Relaxed structures: Fm-3m K2Se(110) on Pm-3m BaZrO3(110)

2 cells of K2Se(110) on 3 of BaZrO3(110), with [001] along [1-11]; the film is strained by −4.9% and −4.9% in the plane and +4.5% along its normal. The learned potential PET-MAD placed the film on the substrate, for up to three pairs of terminations. DFT then relaxed up to 6 Å on each side of the interface, with the rest of the substrate held and the rest of the film rigid, and the same atoms of each slab alone.

The interface (21 Ba, 28 K, 63 O, 14 Se and 21 Zr atoms), relaxed in r2SCAN+rVV10:
147
Lattice="4.1947 5.9322 0 -8.3894 5.9322 0 0 0 51.84" pbc="T T F"
O -6.289 4.788 6.582
O -2.095 4.788 6.582
O 2.1 4.788 6.582
O 0.003 2.798 7.524
O -4.192 8.73 7.524
O 0.003 8.73 7.524
Ba 0.002 0.053 7.577
Zr -2.096 3.191 7.649
Zr 2.099 3.191 7.649
Ba -4.193 5.985 7.577
Ba 0.002 5.985 7.577
Zr -2.096 9.123 7.649
O -6.291 7.266 8.971
O -2.097 7.266 8.971
O 2.098 7.266 8.971
O -2.099 4.259 9.296
O 2.096 4.259 9.296
O -2.099 10.191 9.296
Ba -4.194 2.973 10.626
Ba 0.001 2.973 10.626
O -4.194 5.914 10.579
O 0.001 5.914 10.579
Zr -6.292 5.969 10.58
Zr -2.097 5.969 10.58
Zr 2.097 5.969 10.58
Ba -4.194 8.905 10.626
O -4.194 11.846 10.579
O -2.097 1.483 12.078
O -6.292 4.449 12.078
O -2.097 4.449 12.078
O 2.097 4.449 12.078
O -6.292 7.415 12.078
O -2.097 7.415 12.078
Ba 0 0 13.562
O -4.195 2.966 13.562
Zr -2.097 2.966 13.562
O 0 2.966 13.562
Zr 2.097 2.966 13.562
Ba -4.195 5.932 13.562
Ba 0 5.932 13.562
O -4.195 8.898 13.562
Zr -2.097 8.898 13.562
O -2.097 1.483 15.044
O -6.292 4.449 15.044
O -2.097 4.449 15.044
O 2.097 4.449 15.044
O -6.292 7.415 15.044
O -2.097 7.415 15.044
O 0 0 16.528
Ba -4.195 2.966 16.528
Ba 0 2.966 16.528
Zr -6.292 5.932 16.528
O -4.195 5.932 16.528
Zr -2.097 5.932 16.528
O 0 5.932 16.528
Zr 2.097 5.932 16.528
Ba -4.195 8.898 16.528
O -2.097 1.483 18.011
O -6.292 4.449 18.011
O -2.097 4.449 18.011
O 2.097 4.449 18.011
O -6.292 7.415 18.011
O -2.097 7.415 18.011
Ba 0 0 19.494
O -4.195 2.966 19.494
Zr -2.097 2.966 19.494
O 0 2.966 19.494
Zr 2.097 2.966 19.494
Ba -4.195 5.932 19.494
Ba 0 5.932 19.494
O -4.195 8.898 19.494
Zr -2.097 8.898 19.494
O -2.097 1.483 20.977
O -6.292 4.449 20.977
O -2.097 4.449 20.977
O 2.097 4.449 20.977
O -6.292 7.415 20.977
O -2.097 7.415 20.977
Ba -0.069 2.989 22.412
Zr -6.259 5.923 22.442
O -0.014 5.888 22.445
O -4.193 5.979 22.418
O -8.377 5.939 22.472
Zr -2.099 5.944 22.469
Zr 2.077 5.949 22.457
Ba -4.123 8.894 22.468
Ba -0.001 8.888 22.492
O -2.199 4.367 23.836
O -2.042 10.266 23.821
O 2.025 7.409 23.885
O 2.09 4.586 24.083
O -6.219 7.268 24.111
O -2.093 7.326 24.062
O -0.008 2.909 25.148
Ba -8.338 5.972 25.21
Zr 2.092 2.992 25.347
O -4.183 9.003 25.311
Zr -2.071 2.998 25.406
Ba -4.031 5.91 25.411
Ba -0.114 6.01 25.414
O -0.028 8.808 25.476
Zr -2.098 9.1 25.53
O -2.048 4.515 26.611
O -6.261 4.835 26.602
O 1.982 3.02 27.266
Se 2.283 6.903 27.557
Se -2.448 7.508 28.062
K -3.916 3.413 28.246
K -4.246 10.089 28.214
K -0.305 3.877 28.333
K -5.89 6.754 28.36
K 2.563 6.341 30.801
K -3.448 6.314 31.073
K -1.457 9.001 31.171
Se -2.438 3.373 31.282
Se -6.76 6.066 31.261
K 0.685 3.103 31.54
K -1.461 4.679 34.026
Se 1.728 4.736 34.027
K -5.655 7.645 34.026
Se -2.467 7.703 34.027
K 0.718 7.757 34.026
K -3.477 10.723 34.026
Se -2.467 3.253 36.849
K 0.718 3.307 36.848
Se -6.662 6.219 36.849
K 2.734 6.162 36.848
K -3.477 6.274 36.848
K -1.461 9.128 36.848
K -1.461 4.679 39.67
Se 1.728 4.736 39.671
K -5.655 7.645 39.67
Se -2.467 7.703 39.671
K 0.718 7.757 39.67
K -3.477 10.723 39.67
K 0.722 3.312 42.44
K 2.734 6.162 42.442
K -3.473 6.278 42.44
K -1.46 9.128 42.442
Se -2.47 3.255 42.541
Se -6.664 6.221 42.541
Se 1.728 4.73 45.154
Se -2.466 7.696 45.154
K -1.406 4.751 45.289
K -5.601 7.718 45.289
K 0.66 7.672 45.277
K -3.535 10.638 45.277

The strained slab of Fm-3m K2Se(110) alone (28 K and 14 Se atoms), relaxed in r2SCAN+rVV10:
42
Lattice="4.1947 5.9322 0 -8.3894 5.9322 0 0 0 30.24" pbc="T T F"
K -1.412 4.747 6.697
K -5.603 7.717 6.676
K 0.659 7.664 6.68
K -3.541 10.632 6.693
Se 1.724 4.723 6.814
Se -2.466 7.691 6.806
Se -2.472 3.244 9.442
Se -6.673 6.208 9.439
K 0.714 3.298 9.529
K 2.728 6.153 9.532
K -3.487 6.262 9.523
K -1.46 9.115 9.522
K -1.467 4.666 12.3
Se 1.722 4.724 12.302
K -5.661 7.633 12.3
Se -2.473 7.69 12.302
K 0.712 7.744 12.301
K -3.483 10.71 12.301
Se -2.473 3.241 15.124
K 0.712 3.295 15.123
K 2.728 6.15 15.123
Se -6.668 6.207 15.124
K -3.483 6.261 15.123
K -1.467 9.116 15.123
K -1.467 4.666 17.945
Se 1.722 4.724 17.946
K -5.661 7.633 17.945
Se -2.473 7.69 17.946
K 0.712 7.744 17.945
K -3.483 10.71 17.945
K 0.716 3.3 20.715
K 2.728 6.15 20.717
K -3.479 6.266 20.715
K -1.466 9.116 20.717
Se -2.475 3.243 20.816
Se -6.67 6.209 20.816
Se 1.723 4.717 23.429
Se -2.472 7.684 23.429
K -1.412 4.739 23.564
K -5.607 7.705 23.564
K 0.654 7.66 23.552
K -3.541 10.626 23.552
